Relaxed structures from a DFT study of CHC adsorbed on Rh(211) precovered with 5.6 O per nm²

They can include metastable forms and reference structures, such as a clean host or a free molecule. Learned potentials proposed many of the starting structures, and made any amorphous part.

A slab (O6Rh72), relaxed in rev-vdW-DF2 with the first 36 atoms held:
78
Lattice="10.4379 0 0 -2.0876 10.227 0 0 0 25" pbc="T T F"
Rh 9.394 0.852 6
Rh 7.307 2.557 6
Rh 5.219 4.261 6
Rh 3.131 5.966 6
Rh 1.044 7.67 6
Rh -1.044 9.375 6
Rh 3.479 0 6.778
Rh 1.392 1.704 6.778
Rh -0.696 3.409 6.778
Rh 7.654 5.114 6.778
Rh 5.567 6.818 6.778
Rh 3.479 8.523 6.778
Rh 5.915 0.852 7.556
Rh 3.827 2.557 7.556
Rh 1.74 4.261 7.556
Rh -0.348 5.966 7.556
Rh 8.002 7.67 7.556
Rh 5.915 9.375 7.556
Rh 0 0 8.334
Rh 8.35 1.704 8.334
Rh 6.263 3.409 8.334
Rh 4.175 5.114 8.334
Rh 2.088 6.818 8.334
Rh 0 8.523 8.334
Rh 2.436 0.852 9.112
Rh 0.348 2.557 9.112
Rh 8.698 4.261 9.112
Rh 6.611 5.966 9.112
Rh 4.523 7.67 9.112
Rh 2.436 9.375 9.112
Rh 6.959 0 9.89
Rh 4.871 1.704 9.89
Rh 2.783 3.409 9.89
Rh 0.696 5.114 9.89
Rh -1.392 6.818 9.89
Rh 6.959 8.523 9.89
Rh 9.399 0.837 10.637
Rh 7.292 2.538 10.631
Rh 3.136 5.951 10.637
Rh 1.03 7.652 10.631
Rh 5.218 4.235 10.68
Rh -1.045 9.348 10.68
Rh 1.381 1.689 11.428
Rh 9.733 3.402 11.391
Rh 7.626 5.088 11.416
Rh 5.556 6.803 11.428
Rh 3.47 8.516 11.391
Rh 1.363 10.202 11.416
Rh 5.903 0.853 12.177
Rh 3.805 2.57 12.17
Rh 1.739 4.274 12.174
Rh -0.36 5.967 12.177
Rh 7.98 7.684 12.169
Rh 5.914 9.388 12.174
Rh 8.41 1.692 12.937
Rh 2.147 6.806 12.938
Rh 4.162 5.096 13.045
Rh 8.336 10.21 13.045
Rh 6.307 3.376 13.083
Rh 0.044 8.489 13.082
Rh 2.383 0.791 13.747
Rh 0.273 2.528 13.732
Rh 8.716 4.272 13.676
Rh 6.56 5.906 13.748
Rh 4.448 7.64 13.732
Rh 2.454 9.386 13.676
Rh 2.727 3.449 14.512
Rh 6.903 8.562 14.512
Rh 6.972 0.238 14.584
Rh 4.776 1.741 14.596
Rh 0.709 5.35 14.583
Rh 8.95 6.854 14.596
O 6.651 2.193 14.792
O 0.388 7.306 14.791
O 0.891 3.568 15.303
O 5.065 8.683 15.301
O 3.032 1.643 15.401
O 7.207 6.757 15.404

A slab (O6Rh72), relaxed in rev-vdW-DF2 with the first 36 atoms held:
78
Lattice="10.4379 0 0 -2.0876 10.227 0 0 0 25" pbc="T T F"
Rh 9.394 0.852 6
Rh 7.307 2.557 6
Rh 5.219 4.261 6
Rh 3.131 5.966 6
Rh 1.044 7.67 6
Rh -1.044 9.375 6
Rh 3.479 0 6.778
Rh 1.392 1.704 6.778
Rh -0.696 3.409 6.778
Rh 7.654 5.114 6.778
Rh 5.567 6.818 6.778
Rh 3.479 8.523 6.778
Rh 5.915 0.852 7.556
Rh 3.827 2.557 7.556
Rh 1.74 4.261 7.556
Rh -0.348 5.966 7.556
Rh 8.002 7.67 7.556
Rh 5.915 9.375 7.556
Rh 0 0 8.334
Rh 8.35 1.704 8.334
Rh 6.263 3.409 8.334
Rh 4.175 5.114 8.334
Rh 2.088 6.818 8.334
Rh 0 8.523 8.334
Rh 2.436 0.852 9.112
Rh 0.348 2.557 9.112
Rh 8.698 4.261 9.112
Rh 6.611 5.966 9.112
Rh 4.523 7.67 9.112
Rh 2.436 9.375 9.112
Rh 6.959 0 9.89
Rh 4.871 1.704 9.89
Rh 2.783 3.409 9.89
Rh 0.696 5.114 9.89
Rh -1.392 6.818 9.89
Rh 6.959 8.523 9.89
Rh 9.382 0.84 10.64
Rh 5.23 4.261 10.628
Rh 3.119 5.953 10.641
Rh -1.034 9.376 10.628
Rh 7.302 2.531 10.69
Rh 1.039 7.644 10.69
Rh 1.386 1.709 11.426
Rh 9.722 3.389 11.39
Rh 7.643 5.098 11.436
Rh 5.561 6.823 11.426
Rh 3.46 8.503 11.391
Rh 1.379 10.212 11.435
Rh 5.876 0.861 12.186
Rh 3.828 2.593 12.166
Rh 1.741 4.245 12.17
Rh -0.387 5.975 12.187
Rh 8.003 7.706 12.166
Rh 5.917 9.359 12.17
Rh 0.077 0.01 12.942
Rh 4.253 5.124 12.943
Rh 6.252 3.404 13.023
Rh -0.011 8.518 13.023
Rh 8.362 1.614 13.091
Rh 2.1 6.726 13.091
Rh 2.404 0.847 13.739
Rh 0.324 2.546 13.742
Rh 8.63 4.199 13.739
Rh 6.579 5.96 13.739
Rh 4.5 7.662 13.741
Rh 2.367 9.312 13.74
Rh 4.868 1.743 14.466
Rh -1.395 6.858 14.467
Rh 2.854 3.7 14.616
Rh 0.528 5.107 14.569
Rh 7.029 8.816 14.617
Rh 4.702 10.221 14.569
O 8.637 0.517 14.823
O 2.374 5.628 14.823
O -0.6 3.616 15.193
O 3.576 8.731 15.194
O 3.119 1.887 15.306
O 7.293 7.003 15.305

A slab (O6Rh72), relaxed in rev-vdW-DF2 with the first 36 atoms held:
78
Lattice="10.4379 0 0 -2.0876 10.227 0 0 0 25" pbc="T T F"
Rh 9.394 0.852 6
Rh 7.307 2.557 6
Rh 5.219 4.261 6
Rh 3.131 5.966 6
Rh 1.044 7.67 6
Rh -1.044 9.375 6
Rh 3.479 0 6.778
Rh 1.392 1.704 6.778
Rh -0.696 3.409 6.778
Rh 7.654 5.114 6.778
Rh 5.567 6.818 6.778
Rh 3.479 8.523 6.778
Rh 5.915 0.852 7.556
Rh 3.827 2.557 7.556
Rh 1.74 4.261 7.556
Rh -0.348 5.966 7.556
Rh 8.002 7.67 7.556
Rh 5.915 9.375 7.556
Rh 0 0 8.334
Rh 8.35 1.704 8.334
Rh 6.263 3.409 8.334
Rh 4.175 5.114 8.334
Rh 2.088 6.818 8.334
Rh 0 8.523 8.334
Rh 2.436 0.852 9.112
Rh 0.348 2.557 9.112
Rh 8.698 4.261 9.112
Rh 6.611 5.966 9.112
Rh 4.523 7.67 9.112
Rh 2.436 9.375 9.112
Rh 6.959 0 9.89
Rh 4.871 1.704 9.89
Rh 2.783 3.409 9.89
Rh 0.696 5.114 9.89
Rh -1.392 6.818 9.89
Rh 6.959 8.523 9.89
Rh 7.291 2.539 10.631
Rh 5.203 4.263 10.637
Rh 1.028 7.652 10.631
Rh -1.059 9.376 10.637
Rh 9.369 0.846 10.68
Rh 3.106 5.959 10.68
Rh 1.379 1.69 11.428
Rh 9.723 3.376 11.416
Rh 7.65 5.103 11.391
Rh 5.554 6.804 11.428
Rh 3.46 8.489 11.416
Rh 1.387 10.217 11.391
Rh 5.918 0.841 12.177
Rh 3.84 2.559 12.174
Rh 1.757 4.242 12.169
Rh -0.345 5.954 12.177
Rh 8.015 7.672 12.174
Rh 5.932 9.355 12.169
Rh 6.239 3.465 12.938
Rh -0.024 8.578 12.938
Rh 4.161 5.097 13.045
Rh 8.336 10.21 13.045
Rh 8.309 1.741 13.083
Rh 2.046 6.854 13.082
Rh 2.422 0.773 13.732
Rh 0.299 2.494 13.747
Rh 8.705 4.281 13.675
Rh 6.597 5.886 13.732
Rh 4.475 7.607 13.747
Rh 2.443 9.394 13.675
Rh 2.834 3.362 14.512
Rh 7.009 8.476 14.512
Rh 5.1 1.765 14.583
Rh 0.751 5.027 14.596
Rh -1.162 6.878 14.583
Rh 4.926 10.141 14.596
O 7.08 1.841 14.791
O 0.818 6.955 14.791
O 3.318 1.586 15.303
O 7.493 6.7 15.303
O 1.003 3.299 15.402
O 5.179 8.413 15.402

A slab (O6Rh72), relaxed in rev-vdW-DF2 with the first 36 atoms held:
78
Lattice="10.4379 0 0 -2.0876 10.227 0 0 0 25" pbc="T T F"
Rh 9.394 0.852 6
Rh 7.307 2.557 6
Rh 5.219 4.261 6
Rh 3.131 5.966 6
Rh 1.044 7.67 6
Rh -1.044 9.375 6
Rh 3.479 0 6.778
Rh 1.392 1.704 6.778
Rh -0.696 3.409 6.778
Rh 7.654 5.114 6.778
Rh 5.567 6.818 6.778
Rh 3.479 8.523 6.778
Rh 5.915 0.852 7.556
Rh 3.827 2.557 7.556
Rh 1.74 4.261 7.556
Rh -0.348 5.966 7.556
Rh 8.002 7.67 7.556
Rh 5.915 9.375 7.556
Rh 0 0 8.334
Rh 8.35 1.704 8.334
Rh 6.263 3.409 8.334
Rh 4.175 5.114 8.334
Rh 2.088 6.818 8.334
Rh 0 8.523 8.334
Rh 2.436 0.852 9.112
Rh 0.348 2.557 9.112
Rh 8.698 4.261 9.112
Rh 6.611 5.966 9.112
Rh 4.523 7.67 9.112
Rh 2.436 9.375 9.112
Rh 6.959 0 9.89
Rh 4.871 1.704 9.89
Rh 2.783 3.409 9.89
Rh 0.696 5.114 9.89
Rh -1.392 6.818 9.89
Rh 6.959 8.523 9.89
Rh 7.292 2.539 10.636
Rh 5.214 4.265 10.635
Rh 1.033 7.658 10.636
Rh -1.057 9.383 10.632
Rh 9.371 0.844 10.684
Rh 3.105 5.958 10.684
Rh 1.376 1.692 11.437
Rh 9.726 3.382 11.391
Rh 7.661 5.099 11.423
Rh 5.558 6.803 11.425
Rh 3.461 8.492 11.418
Rh 1.387 10.226 11.394
Rh 5.9 0.839 12.177
Rh 3.845 2.563 12.157
Rh 1.753 4.232 12.188
Rh -0.348 5.966 12.171
Rh 8.031 7.672 12.184
Rh 5.932 9.351 12.169
Rh 6.241 3.463 12.944
Rh -0.007 8.604 12.938
Rh 4.165 5.114 13.031
Rh 8.338 10.202 13.036
Rh 8.27 1.699 13.057
Rh 2.036 6.853 13.115
Rh 2.416 0.823 13.742
Rh 0.306 2.488 13.734
Rh 8.707 4.243 13.734
Rh 6.62 5.886 13.727
Rh 2.426 9.387 13.681
Rh 4.477 7.596 13.751
Rh 2.822 3.417 14.466
Rh 7.014 8.48 14.514
Rh 5.059 1.752 14.583
Rh 0.719 4.956 14.574
Rh -1.082 6.964 14.618
Rh 4.913 10.133 14.601
O 7.039 1.827 14.786
O 0.902 6.875 14.83
O -0.512 3.546 15.191
O 3.261 1.721 15.33
O 7.549 6.719 15.276
O 5.18 8.401 15.4

A slab (C2HO6Rh72), relaxed in rev-vdW-DF2 with the first 36 atoms held:
81
Lattice="10.4379 0 0 -2.0876 10.227 0 0 0 22.5" pbc="T T F"
Rh 9.394 0.852 6
Rh 7.307 2.557 6
Rh 5.219 4.261 6
Rh 3.131 5.966 6
Rh 1.044 7.67 6
Rh -1.044 9.375 6
Rh 3.479 0 6.778
Rh 1.392 1.704 6.778
Rh -0.696 3.409 6.778
Rh 7.654 5.114 6.778
Rh 5.567 6.818 6.778
Rh 3.479 8.523 6.778
Rh 5.915 0.852 7.556
Rh 3.827 2.557 7.556
Rh 1.74 4.261 7.556
Rh -0.348 5.966 7.556
Rh 8.002 7.67 7.556
Rh 5.915 9.375 7.556
Rh 0 0 8.334
Rh 8.35 1.704 8.334
Rh 6.263 3.409 8.334
Rh 4.175 5.114 8.334
Rh 2.088 6.818 8.334
Rh 0 8.523 8.334
Rh 2.436 0.852 9.112
Rh 0.348 2.557 9.112
Rh 8.698 4.261 9.112
Rh 6.611 5.966 9.112
Rh 4.523 7.67 9.112
Rh 2.436 9.375 9.112
Rh 6.959 0 9.89
Rh 4.871 1.704 9.89
Rh 2.783 3.409 9.89
Rh 0.696 5.114 9.89
Rh -1.392 6.818 9.89
Rh 6.959 8.523 9.89
Rh 9.397 0.83 10.619
Rh 7.305 2.55 10.626
Rh 5.209 4.259 10.617
Rh 3.12 5.952 10.625
Rh 1.049 7.663 10.675
Rh -1.041 9.362 10.663
Rh 3.476 0.004 11.39
Rh 1.394 1.679 11.43
Rh 9.728 3.394 11.411
Rh 7.64 5.101 11.427
Rh 5.555 6.818 11.422
Rh 3.458 8.504 11.427
Rh 5.922 9.387 12.145
Rh 5.889 0.846 12.2
Rh 3.825 2.566 12.172
Rh 1.726 4.249 12.18
Rh -0.363 5.976 12.175
Rh 8.014 7.682 12.18
Rh 4.234 5.101 12.944
Rh 8.368 1.67 13.014
Rh 6.249 3.416 13.008
Rh 2.147 6.764 13.045
Rh 8.302 10.225 13.033
Rh -0.053 8.479 13.1
Rh 0.352 2.516 13.69
Rh 6.548 5.951 13.746
Rh 4.493 7.692 13.745
Rh 2.413 9.374 13.747
Rh 2.355 0.853 13.861
Rh 8.66 4.177 13.895
C 7.457 2.733 14.479
Rh 8.986 6.784 14.548
Rh 6.933 8.563 14.524
Rh 6.93 0.084 14.552
Rh 4.92 1.748 14.582
Rh 2.805 3.586 14.571
Rh 0.641 5.109 14.58
O 0.714 9.313 14.72
O 2.509 5.545 14.789
O 3.162 1.899 15.427
C 6.785 1.941 15.423
O 7.209 6.814 15.414
O 5.125 8.595 15.421
O -1.021 5.082 15.526
H 6.87 2.031 16.515

A slab (C2HO6Rh72), relaxed in rev-vdW-DF2 with the first 36 atoms held:
81
Lattice="10.4379 0 0 -2.0876 10.227 0 0 0 22.5" pbc="T T F"
Rh 9.394 0.852 6
Rh 7.307 2.557 6
Rh 5.219 4.261 6
Rh 3.131 5.966 6
Rh 1.044 7.67 6
Rh -1.044 9.375 6
Rh 3.479 0 6.778
Rh 1.392 1.704 6.778
Rh -0.696 3.409 6.778
Rh 7.654 5.114 6.778
Rh 5.567 6.818 6.778
Rh 3.479 8.523 6.778
Rh 5.915 0.852 7.556
Rh 3.827 2.557 7.556
Rh 1.74 4.261 7.556
Rh -0.348 5.966 7.556
Rh 8.002 7.67 7.556
Rh 5.915 9.375 7.556
Rh 0 0 8.334
Rh 8.35 1.704 8.334
Rh 6.263 3.409 8.334
Rh 4.175 5.114 8.334
Rh 2.088 6.818 8.334
Rh 0 8.523 8.334
Rh 2.436 0.852 9.112
Rh 0.348 2.557 9.112
Rh 8.698 4.261 9.112
Rh 6.611 5.966 9.112
Rh 4.523 7.67 9.112
Rh 2.436 9.375 9.112
Rh 6.959 0 9.89
Rh 4.871 1.704 9.89
Rh 2.783 3.409 9.89
Rh 0.696 5.114 9.89
Rh -1.392 6.818 9.89
Rh 6.959 8.523 9.89
Rh 9.389 0.841 10.626
Rh 3.14 5.94 10.633
Rh 1.041 7.66 10.635
Rh -1.047 9.373 10.617
Rh 7.312 2.543 10.663
Rh 5.234 4.246 10.679
Rh 1.382 1.702 11.426
Rh 9.733 3.405 11.385
Rh 5.553 6.805 11.446
Rh 3.477 8.511 11.395
Rh 7.635 5.087 11.462
Rh 1.387 10.208 11.459
Rh 5.874 0.854 12.179
Rh 3.823 2.581 12.154
Rh 1.753 4.272 12.177
Rh -0.366 5.978 12.178
Rh 8.008 7.684 12.167
Rh 5.909 9.356 12.154
Rh -2.041 10.216 12.92
Rh 8.403 1.619 12.996
Rh 4.181 5.122 13.032
Rh 2.091 6.77 13.012
Rh -0.039 8.537 13.008
Rh 6.335 3.377 13.122
Rh 0.32 2.561 13.731
Rh 2.376 0.889 13.755
Rh 8.715 4.261 13.767
Rh 6.561 5.959 13.753
Rh 4.513 7.677 13.773
Rh 2.349 9.308 13.905
Rh 2.727 3.48 14.464
C 1.147 7.808 14.452
Rh 6.847 0.099 14.591
Rh 4.724 1.748 14.621
Rh 0.649 5.145 14.557
Rh -1.389 6.892 14.612
Rh 7.012 8.736 14.594
O 8.808 0.439 14.742
O 6.56 2.206 14.825
O -0.503 3.614 15.204
O 7.23 6.937 15.339
O 3.754 8.771 15.254
C 0.513 7.008 15.411
O 2.964 1.78 15.454
H 0.605 7.109 16.502

A slab (C2HO6Rh72), relaxed in rev-vdW-DF2 with the first 36 atoms held:
81
Lattice="10.4379 0 0 -2.0876 10.227 0 0 0 22.5" pbc="T T F"
Rh 9.394 0.852 6
Rh 7.307 2.557 6
Rh 5.219 4.261 6
Rh 3.131 5.966 6
Rh 1.044 7.67 6
Rh -1.044 9.375 6
Rh 3.479 0 6.778
Rh 1.392 1.704 6.778
Rh -0.696 3.409 6.778
Rh 7.654 5.114 6.778
Rh 5.567 6.818 6.778
Rh 3.479 8.523 6.778
Rh 5.915 0.852 7.556
Rh 3.827 2.557 7.556
Rh 1.74 4.261 7.556
Rh -0.348 5.966 7.556
Rh 8.002 7.67 7.556
Rh 5.915 9.375 7.556
Rh 0 0 8.334
Rh 8.35 1.704 8.334
Rh 6.263 3.409 8.334
Rh 4.175 5.114 8.334
Rh 2.088 6.818 8.334
Rh 0 8.523 8.334
Rh 2.436 0.852 9.112
Rh 0.348 2.557 9.112
Rh 8.698 4.261 9.112
Rh 6.611 5.966 9.112
Rh 4.523 7.67 9.112
Rh 2.436 9.375 9.112
Rh 6.959 0 9.89
Rh 4.871 1.704 9.89
Rh 2.783 3.409 9.89
Rh 0.696 5.114 9.89
Rh -1.392 6.818 9.89
Rh 6.959 8.523 9.89
Rh 9.395 0.84 10.633
Rh 7.307 2.556 10.622
Rh 1.036 7.658 10.64
Rh -1.056 9.365 10.634
Rh 5.219 4.24 10.679
Rh 3.126 5.95 10.664
Rh 1.386 1.693 11.418
Rh 9.736 3.398 11.414
Rh 7.63 5.091 11.432
Rh 5.553 6.806 11.428
Rh 3.466 8.505 11.411
Rh 1.37 10.208 11.408
Rh -0.358 5.956 12.148
Rh 5.903 0.841 12.184
Rh 3.818 2.565 12.167
Rh 1.751 4.268 12.173
Rh 7.998 7.677 12.171
Rh 5.917 9.387 12.17
Rh 8.403 1.69 12.932
Rh -0.036 8.511 13.031
Rh 8.346 10.207 13.022
Rh 6.298 3.377 13.081
Rh 4.173 5.104 13.062
Rh 2.108 6.774 13.122
Rh 2.389 0.788 13.732
Rh 0.305 2.482 13.732
Rh 8.683 4.236 13.732
Rh 6.567 5.927 13.748
Rh 4.526 7.668 13.734
Rh 2.414 9.357 13.764
Rh 2.766 3.422 14.521
Rh 6.996 8.593 14.51
Rh 6.996 0.201 14.581
Rh 4.814 1.694 14.582
Rh 0.647 5.133 14.634
C 0.644 7.354 14.576
Rh -1.343 6.864 14.674
O 6.679 2.155 14.786
C 1.874 7.863 14.989
O 5.169 8.674 15.331
O 3.078 1.613 15.387
O 0.996 3.358 15.379
O 7.259 6.833 15.374
O 9.253 4.992 15.453
H 2.412 7.649 15.921

A slab (C2HO6Rh72), relaxed in rev-vdW-DF2 with the first 36 atoms held:
81
Lattice="10.4379 0 0 -2.0876 10.227 0 0 0 22.5" pbc="T T F"
Rh 9.394 0.852 6
Rh 7.307 2.557 6
Rh 5.219 4.261 6
Rh 3.131 5.966 6
Rh 1.044 7.67 6
Rh -1.044 9.375 6
Rh 3.479 0 6.778
Rh 1.392 1.704 6.778
Rh -0.696 3.409 6.778
Rh 7.654 5.114 6.778
Rh 5.567 6.818 6.778
Rh 3.479 8.523 6.778
Rh 5.915 0.852 7.556
Rh 3.827 2.557 7.556
Rh 1.74 4.261 7.556
Rh -0.348 5.966 7.556
Rh 8.002 7.67 7.556
Rh 5.915 9.375 7.556
Rh 0 0 8.334
Rh 8.35 1.704 8.334
Rh 6.263 3.409 8.334
Rh 4.175 5.114 8.334
Rh 2.088 6.818 8.334
Rh 0 8.523 8.334
Rh 2.436 0.852 9.112
Rh 0.348 2.557 9.112
Rh 8.698 4.261 9.112
Rh 6.611 5.966 9.112
Rh 4.523 7.67 9.112
Rh 2.436 9.375 9.112
Rh 6.959 0 9.89
Rh 4.871 1.704 9.89
Rh 2.783 3.409 9.89
Rh 0.696 5.114 9.89
Rh -1.392 6.818 9.89
Rh 6.959 8.523 9.89
Rh 9.409 0.838 10.618
Rh 7.301 2.538 10.631
Rh 5.201 4.253 10.631
Rh 3.131 5.962 10.629
Rh 1.045 7.669 10.627
Rh -1.042 9.351 10.687
Rh 1.392 1.696 11.439
Rh 7.643 5.105 11.395
Rh 5.55 6.8 11.445
Rh 3.475 8.529 11.428
Rh 1.378 10.216 11.402
Rh 9.728 3.403 11.451
Rh 5.934 9.399 12.144
Rh 5.904 0.835 12.198
Rh 3.822 2.576 12.188
Rh 1.747 4.278 12.205
Rh -0.348 5.955 12.18
Rh 7.974 7.68 12.182
Rh 2.161 6.824 12.927
Rh 0.006 0.004 13.039
Rh 8.381 1.656 13.005
Rh 6.222 3.366 13
Rh 4.165 5.101 12.981
Rh 0.026 8.454 13.072
Rh 0.354 2.53 13.74
Rh 6.552 5.936 13.743
Rh 2.402 0.813 13.774
Rh 4.504 7.636 13.762
Rh 2.433 9.382 13.752
Rh 8.623 4.187 13.906
C 7.45 2.675 14.446
Rh 6.956 8.532 14.459
Rh 6.98 0.005 14.573
Rh 2.818 3.489 14.643
Rh 0.771 5.399 14.6
Rh 8.924 6.815 14.553
Rh 4.945 1.703 14.68
O 0.327 7.34 14.794
O 3.632 0.212 15.187
O 0.982 3.589 15.294
O 7.72 5.444 15.252
C 6.876 1.861 15.428
O 5.267 8.495 15.436
O 4.272 3.189 15.726
H 7.002 1.978 16.512

A slab (O6Rh72), relaxed in rev-vdW-DF2 with the first 36 atoms held:
78
Lattice="10.4379 0 0 -2.0876 10.227 0 0 0 22.5" pbc="T T F"
Rh 9.394 0.852 6
Rh 7.307 2.557 6
Rh 5.219 4.261 6
Rh 3.131 5.966 6
Rh 1.044 7.67 6
Rh -1.044 9.375 6
Rh 3.479 0 6.778
Rh 1.392 1.704 6.778
Rh -0.696 3.409 6.778
Rh 7.654 5.114 6.778
Rh 5.567 6.818 6.778
Rh 3.479 8.523 6.778
Rh 5.915 0.852 7.556
Rh 3.827 2.557 7.556
Rh 1.74 4.261 7.556
Rh -0.348 5.966 7.556
Rh 8.002 7.67 7.556
Rh 5.915 9.375 7.556
Rh 0 0 8.334
Rh 8.35 1.704 8.334
Rh 6.263 3.409 8.334
Rh 4.175 5.114 8.334
Rh 2.088 6.818 8.334
Rh 0 8.523 8.334
Rh 2.436 0.852 9.112
Rh 0.348 2.557 9.112
Rh 8.698 4.261 9.112
Rh 6.611 5.966 9.112
Rh 4.523 7.67 9.112
Rh 2.436 9.375 9.112
Rh 6.959 0 9.89
Rh 4.871 1.704 9.89
Rh 2.783 3.409 9.89
Rh 0.696 5.114 9.89
Rh -1.392 6.818 9.89
Rh 6.959 8.523 9.89
Rh 9.401 0.853 10.643
Rh 7.298 2.538 10.648
Rh 5.212 4.251 10.645
Rh 3.129 5.963 10.626
Rh 1.034 7.661 10.64
Rh -1.048 9.352 10.692
Rh 1.386 1.694 11.44
Rh 9.73 3.4 11.44
Rh 7.65 5.105 11.377
Rh 5.553 6.802 11.435
Rh 3.472 8.522 11.421
Rh 1.374 10.215 11.398
Rh 5.934 9.4 12.147
Rh 5.917 0.849 12.187
Rh 3.817 2.581 12.189
Rh 1.752 4.27 12.209
Rh -0.346 5.949 12.175
Rh 7.966 7.675 12.184
Rh 2.151 6.821 12.928
Rh 8.355 1.704 13.038
Rh 6.244 3.362 12.962
Rh 4.162 5.124 12.974
Rh 0.014 0.005 13.051
Rh 0.006 8.443 13.1
Rh 0.298 2.526 13.729
Rh 8.623 4.204 13.75
Rh 6.549 5.898 13.725
Rh 4.506 7.658 13.745
Rh 2.42 9.378 13.736
Rh 2.394 0.804 13.781
Rh 6.955 0.045 14.471
Rh 4.926 1.662 14.52
Rh 6.971 8.528 14.466
Rh 0.775 5.408 14.607
Rh 8.895 6.767 14.563
Rh 2.833 3.549 14.659
O 0.291 7.33 14.82
O 3.64 0.207 15.19
O 7.738 5.296 15.189
O 0.982 3.578 15.259
O 5.261 8.604 15.403
O 4.471 3.247 15.467
